Relaxed point defects in Ca3S2As2Be2 (R-3m)

Each is one defect in a periodic cell, named by the atoms that it adds and removes. Nearby atoms may have rearranged, and its site needn't be the most stable one. Unless it was free, the lattice is the bulk crystal's, which may come from another functional.

One S vacancy (As14Be14Ca21S13), relaxed in r2SCAN+rVV10:
62
Lattice="7.8506 6.7988 0 -9.8132 3.3994 0 -19.6265 4.5325 13.3702" pbc="T T T"
Ca -5.886 3.4 -0.001
Ca -0.001 6.8 -0.001
Ca 3.925 6.797 -0.001
S -1.962 1.133 1.659
S -7.851 4.533 1.659
S -3.916 4.528 1.654
S 0 4.531 1.66
S -5.896 7.925 1.654
S -1.964 7.942 1.654
S 1.963 7.932 1.661
Ca -7.851 2.266 3.319
Ca -3.925 2.266 3.319
Ca -9.813 5.665 3.32
Ca -5.886 5.664 3.317
Ca -1.962 5.668 3.317
Ca -7.851 9.064 3.32
Ca -3.928 9.064 3.317
As -9.814 3.399 5.203
As -5.888 3.398 5.204
As -11.775 6.799 5.204
As -7.849 6.798 5.206
As -3.926 6.799 5.203
As -9.813 10.197 5.206
As -5.889 10.198 5.206
Be -11.777 4.532 5.848
Be -7.851 4.532 5.848
Be -1.963 7.931 5.848
Be -15.703 4.532 5.856
Be -13.739 7.931 5.852
Be -9.813 7.93 5.856
Be -5.887 7.932 5.856
Be -19.626 6.799 7.523
Be -15.703 6.799 7.521
Be -11.774 6.797 7.52
Be -7.847 6.799 7.522
Be -13.737 10.201 7.52
Be -9.814 10.196 7.523
Be -5.889 10.201 7.523
As -15.707 4.535 8.173
As -11.776 4.533 8.166
As -17.664 7.932 8.166
As -13.738 7.932 8.167
As -9.812 7.926 8.174
As -15.696 11.336 8.173
As -11.776 11.331 8.166
Ca -17.679 5.675 10.058
Ca -13.738 5.665 10.051
Ca -19.627 9.047 10.058
Ca -15.703 9.065 10.051
Ca -11.775 9.066 10.051
Ca -17.664 12.465 10.052
Ca -13.723 12.473 10.058
S -23.544 6.797 11.708
S -15.709 6.799 11.706
S -21.586 10.192 11.707
S -17.669 10.192 11.708
S -13.735 10.205 11.707
S -19.629 13.605 11.708
Ca -19.626 4.548 13.361
Ca -21.575 7.924 13.361
Ca -17.678 7.924 13.361
Ca -23.552 11.331 13.368
